Relaxed structures: P42/nmc HgI2(001) on P-1 Ca2V2O7(100)

5 cells of HgI2(001) on 2 of Ca2V2O7(100), with [2-10] along [01-1]; the film is strained by +3.3% and −3.6% in the plane and +0.5% along its normal. The learned potential PET-MAD placed the film on the substrate, for up to three pairs of terminations. DFT then relaxed up to 6 Å on each side of the interface, with the rest of the substrate held and the rest of the film rigid, and the same atoms of each slab alone.

The interface (32 Ca, 20 Hg, 40 I, 112 O and 32 V atoms), relaxed in r2SCAN+rVV10:
236
Lattice="-6.4341 6.9786 0 -7.3964 -6.9786 0 0 0 61.44" pbc="T T F"
O -11.197 -0.021 6.895
O -4.281 -0.021 6.895
O -6.271 -2.422 7.476
O -5.79 4.556 7.476
O -9.934 2.444 7.585
O -3.019 2.444 7.585
O -7.749 -0.05 7.706
O -0.834 -0.05 7.706
Ca -10.908 -2.161 7.968
Ca -3.993 -2.161 7.968
V -10.976 1.15 8.026
V -4.061 1.15 8.026
Ca -8.117 -4.713 8.056
Ca -7.636 2.266 8.056
V -7.265 -1.466 8.429
V -6.783 5.513 8.429
O -5.995 -5.251 8.677
O -5.513 1.728 8.677
O -8.645 -2.488 8.801
O -8.164 4.49 8.801
O -10.313 0.086 9.368
O -3.398 0.086 9.368
O -6.316 -1.041 9.886
O -5.835 5.937 9.886
O -11.171 -2.698 10.16
O -4.256 -2.698 10.16
O -8.675 -5.235 10.346
O -8.194 1.743 10.346
V -9.454 0.66 10.78
V -2.538 0.66 10.78
Ca -6.438 -5.852 10.99
O -6.743 -3.448 11.041
Ca -5.957 1.126 10.99
O -6.262 3.53 11.041
Ca -9.093 -2.97 11.147
Ca -8.612 4.009 11.147
V -5.556 -2.303 11.153
V -5.075 4.676 11.153
O -8.838 -0.65 11.635
O -1.923 -0.65 11.635
O -10.56 1.517 11.7
O -3.645 1.517 11.7
O -12.722 -0.821 12.295
O -5.807 -0.821 12.295
O -4.633 -2.851 12.721
O -4.152 4.128 12.721
O -6.786 -5.191 13.344
O -6.304 1.787 13.344
O -8.486 -3 13.437
O -8.005 3.978 13.437
V -11.881 -1.405 13.846
V -4.966 -1.405 13.846
Ca -8.358 -0.67 13.899
Ca -1.443 -0.67 13.899
O -10.685 -0.265 14.012
O -3.77 -0.265 14.012
Ca -10.906 2.143 13.951
Ca -3.991 2.143 13.951
V -7.881 -4.332 14.311
V -7.4 2.647 14.311
O -8.711 1.58 14.688
O -1.796 1.58 14.688
O -6.299 -1.121 14.831
O -5.818 5.858 14.831
O -11.094 -2.703 15.184
O -4.179 -2.703 15.184
O -7.067 -3.846 15.772
O -6.586 3.132 15.772
O -11.381 1.55 16.124
O -4.465 1.55 16.124
O -8.969 -1.15 16.268
O -2.054 -1.151 16.268
V -10.28 -2.218 16.645
V -3.365 -2.218 16.645
O -7.476 -6.284 16.944
O -6.995 0.695 16.944
Ca -6.774 -1.713 17.005
Ca -6.293 5.265 17.005
V -6.28 -5.144 17.11
Ca -9.322 1.1 17.056
Ca -2.407 1.1 17.056
V -5.799 1.834 17.11
O -9.675 -3.549 17.519
O -9.194 3.43 17.519
O -11.376 -1.358 17.612
O -4.46 -1.358 17.612
O -6.612 -3.699 18.235
O -6.131 3.28 18.235
O -11.873 1.251 18.66
O -4.958 1.251 18.66
O -7.11 -1.09 19.284
O -6.629 5.889 19.284
O -8.811 1.101 19.376
O -1.896 1.101 19.376
V -5.771 -4.282 19.786
Ca -9.164 -3.547 19.839
V -5.29 2.696 19.786
Ca -8.682 3.431 19.839
Ca -11.711 -0.735 19.89
Ca -4.796 -0.735 19.89
O -4.576 -3.143 19.952
O -4.095 3.836 19.952
V -8.206 -0.23 20.251
V -1.29 -0.23 20.251
O -9.517 -1.297 20.627
O -2.601 -1.298 20.627
O -7.105 -3.998 20.771
O -6.624 2.981 20.771
O -11.419 1.399 21.123
O -4.503 1.399 21.123
O -7.391 0.255 21.711
O -0.476 0.255 21.711
O -12.186 -1.327 22.064
O -5.271 -1.327 22.064
O -9.775 -4.028 22.207
O -9.293 2.951 22.207
V -10.605 1.884 22.584
V -3.689 1.884 22.584
Ca -7.58 -4.591 22.944
O -7.8 -2.183 22.883
Ca -7.098 2.388 22.944
O -7.319 4.796 22.883
Ca -10.128 -1.778 22.996
Ca -3.212 -1.778 22.996
V -6.604 -1.043 23.049
V -6.123 5.936 23.049
O -9.999 0.552 23.458
O -3.084 0.552 23.458
O -5.266 -4.235 23.551
O -4.785 2.743 23.551
O -7.418 -6.576 24.174
O -6.937 0.403 24.174
O -5.764 -1.627 24.6
O -5.282 5.352 24.6
O -7.939 -3.976 25.192
O -7.452 3.007 25.194
O -9.64 -1.788 25.252
O -2.732 -1.793 25.258
V -12.937 -0.156 25.74
V -6.031 -0.15 25.74
Ca -2.478 0.539 25.743
Ca -9.41 0.534 25.765
O -11.752 0.992 25.85
Ca -5.604 -3.59 25.877
O -4.842 0.994 25.864
Ca -5.138 3.395 25.888
V -9.042 -3.106 26.107
V -8.562 3.867 26.111
O -9.818 2.789 26.558
O -2.91 2.799 26.553
O -7.335 0.226 26.741
O -0.413 0.219 26.735
O -12.146 -1.425 26.998
O -5.251 -1.426 26.998
O -8.173 -2.514 27.511
O -7.701 4.449 27.524
O -9.873 0.056 28.12
O -2.941 0.05 28.069
O -6.045 -4.196 28.154
O -5.582 2.823 28.211
V -4.312 -0.984 28.445
V -11.239 -0.995 28.475
V -7.487 -3.604 28.812
Ca -7.61 -0.29 28.949
Ca -0.714 -0.276 28.936
Ca -10.395 2.267 28.919
Ca -3.475 2.259 28.859
V -7.042 3.382 28.857
O -8.55 -4.886 29.237
O -10.732 -2.409 29.202
O -3.817 -2.395 29.182
O -8.074 2.087 29.285
O -12.275 -0.081 29.42
O -5.307 -0.022 29.392
O -7.233 -2.47 29.971
O -6.852 4.547 30.01
I -2.659 -1.542 32.217
I -10.76 1.367 32.333
I -4.848 4.326 32.318
I -6.663 0.161 32.37
I -8.495 -4.391 32.513
Hg -6.962 5 34.033
Hg -4.466 -0.568 34.084
Hg -6.327 -4.742 34.215
Hg -8.643 0.846 34.203
Hg -10.419 -3.307 34.308
I -5.448 -2.652 35.815
I -13.548 0.03 35.844
I -7.874 2.977 35.845
I -9.477 -1.247 35.936
I -3.86 1.463 35.907
I -8.34 -4.094 38.561
I -2.615 -1.302 38.561
I -6.668 0.093 38.561
I -10.721 1.489 38.561
I -4.997 4.28 38.561
Hg -7.51 -1.994 40.275
Hg -11.562 -0.598 40.275
Hg -1.785 0.797 40.275
Hg -5.838 2.193 40.275
Hg -9.891 3.589 40.275
I -5.485 -2.692 42.111
I -9.538 -1.297 42.111
I -13.591 0.099 42.111
I -3.813 1.495 42.111
I -7.866 2.89 42.111
I -8.348 -4.091 44.87
I -2.623 -1.299 44.87
I -6.676 0.096 44.87
I -10.729 1.492 44.87
I -5.004 4.283 44.87
Hg -6.324 -4.787 46.704
Hg -10.377 -3.392 46.704
Hg -4.652 -0.6 46.704
Hg -8.705 0.795 46.704
Hg -7.033 4.983 46.704
I -5.482 -2.69 48.416
I -9.535 -1.295 48.416
I -13.588 0.101 48.416
I -3.81 1.497 48.416
I -7.863 2.893 48.416
I -8.342 -4.099 51.053
I -2.618 -1.307 51.053
I -6.671 0.089 51.053
I -10.723 1.484 51.053
I -4.999 4.276 51.053
Hg -7.503 -2.01 52.759
Hg -11.556 -0.614 52.759
Hg -1.778 0.782 52.759
Hg -5.831 2.177 52.759
Hg -9.884 3.573 52.759
I -5.476 -2.699 54.593
I -9.529 -1.303 54.593
I -13.582 0.092 54.593
I -3.804 1.488 54.593
I -7.857 2.884 54.593

The strained slab of P42/nmc HgI2(001) alone (20 Hg and 40 I atoms), relaxed in r2SCAN+rVV10:
60
Lattice="-6.4341 6.9786 0 -7.3964 -6.9786 0 0 0 35.84" pbc="T T F"
I -8.378 -4.19 6.81
I -2.654 -1.399 6.812
I -6.706 0 6.811
I -10.758 1.393 6.811
I -5.037 4.185 6.814
Hg -6.303 -4.756 8.642
Hg -10.358 -3.361 8.642
Hg -4.632 -0.568 8.642
Hg -8.685 0.827 8.643
Hg -7.016 5.012 8.644
I -5.488 -2.69 10.35
I -9.544 -1.294 10.35
I -3.816 1.497 10.349
I -13.59 0.099 10.351
I -7.869 2.89 10.353
I -8.357 -4.101 12.998
I -2.632 -1.31 12.998
I -6.685 0.086 12.998
I -10.738 1.481 12.998
I -5.013 4.273 12.998
Hg -7.526 -2.002 14.712
Hg -11.579 -0.606 14.712
Hg -1.802 0.79 14.712
Hg -5.855 2.186 14.712
Hg -9.908 3.581 14.712
I -5.502 -2.7 16.548
I -9.555 -1.304 16.548
I -13.607 0.092 16.548
I -3.83 1.487 16.548
I -7.883 2.883 16.548
I -8.364 -4.098 19.307
I -2.64 -1.307 19.307
I -6.692 0.089 19.307
I -10.745 1.484 19.307
I -5.021 4.276 19.307
Hg -6.341 -4.795 21.14
Hg -10.394 -3.399 21.14
Hg -4.669 -0.608 21.14
Hg -8.722 0.788 21.14
Hg -7.05 4.975 21.14
I -5.499 -2.698 22.853
I -9.552 -1.302 22.853
I -13.605 0.094 22.853
I -3.827 1.489 22.853
I -7.88 2.885 22.853
I -8.359 -4.106 25.489
I -2.635 -1.315 25.489
I -6.687 0.081 25.489
I -10.74 1.477 25.489
I -5.016 4.268 25.489
Hg -7.52 -2.017 27.195
Hg -11.573 -0.622 27.195
Hg -1.795 0.774 27.195
Hg -5.848 2.17 27.195
Hg -9.901 3.566 27.195
I -5.493 -2.707 29.03
I -9.546 -1.311 29.03
I -13.599 0.085 29.03
I -3.821 1.481 29.03
I -7.874 2.876 29.03
